Relaxed point defects in GdZrCu4Si4 (P4/mmm)

Each is one defect in a periodic cell, named by the atoms that it adds and removes. Nearby atoms may have rearranged, and its site needn't be the most stable one. Unless it was free, the lattice is the bulk crystal's, which may come from another functional.

One interstitial Cl atom (ClCu24Gd6Si24Zr6), relaxed in r2SCAN with the lattice free:
61
Lattice="-3.9345 -7.8396 0.0089 3.9629 -3.9226 -9.9677 15.8643 -15.7196 -19.9194" pbc="T T T"
Gd 19.804 -19.638 -29.863
Si 17.856 -21.573 -28.716
Cu 17.675 -19.602 -27.464
Si 15.801 -19.639 -26.096
Zr 17.782 -17.62 -25.018
Zr 13.971 -21.605 -24.927
Si 15.946 -19.657 -23.805
Si 15.896 -15.771 -23.805
Cu 11.961 -21.672 -22.465
Cu 15.872 -17.702 -22.463
Cu 13.9 -15.759 -22.514
Cu 14.117 -19.671 -22.37
Cu 10.519 -19.647 -22.063
Si 13.813 -13.803 -21.184
Si 13.889 -17.677 -21.124
Gd 11.878 -15.719 -19.972
Gd 11.983 -19.643 -19.854
Si 9.923 -17.663 -18.785
Si 13.855 -13.746 -18.808
Si 9.907 -13.78 -18.729
Cu 9.963 -19.628 -17.457
Cu 11.897 -13.778 -17.46
Cu 7.988 -17.679 -17.41
Cu 11.883 -17.656 -17.444
Cu 9.869 -15.74 -17.4
Cu 7.957 -13.774 -17.377
Cu 9.976 -11.82 -17.445
Si 8.011 -11.759 -16.153
Si 8.026 -19.675 -16.148
Si 7.926 -15.728 -16.059
Zr 6.055 -13.41 -15.139
Zr 10.115 -10.137 -15.079
Zr 10.01 -13.802 -14.974
Cl 5.521 -15.694 -14.039
Si 8.31 -15.747 -13.758
Si 7.953 -11.746 -13.848
Si 7.293 -7.834 -13.847
Cu 7.97 -13.704 -12.551
Cu 5.935 -11.781 -12.561
Cu 3.812 -13.656 -12.482
Cu 7.747 -9.864 -12.501
Cu 5.747 -7.856 -12.25
Si 5.907 -13.723 -11.204
Si 5.881 -9.884 -11.101
Si 5.878 -5.841 -11.075
Gd 7.928 -7.867 -10.04
Gd 3.951 -11.794 -9.936
Gd 3.963 -7.856 -9.895
Si 2.012 -13.716 -8.72
Si 2.009 -9.838 -8.724
Cu -0.017 -9.777 -7.471
Cu 2.03 -7.796 -7.471
Cu 3.973 -5.872 -7.43
Cu 1.918 -11.777 -7.348
Si 3.689 -3.899 -6.258
Si 0.017 -7.815 -6.198
Zr 1.904 -5.904 -5.084
Si -0.01 -7.849 -3.883
Cu -1.97 -7.846 -2.537
Cu -0.001 -5.906 -2.545
Si -1.96 -5.911 -1.153
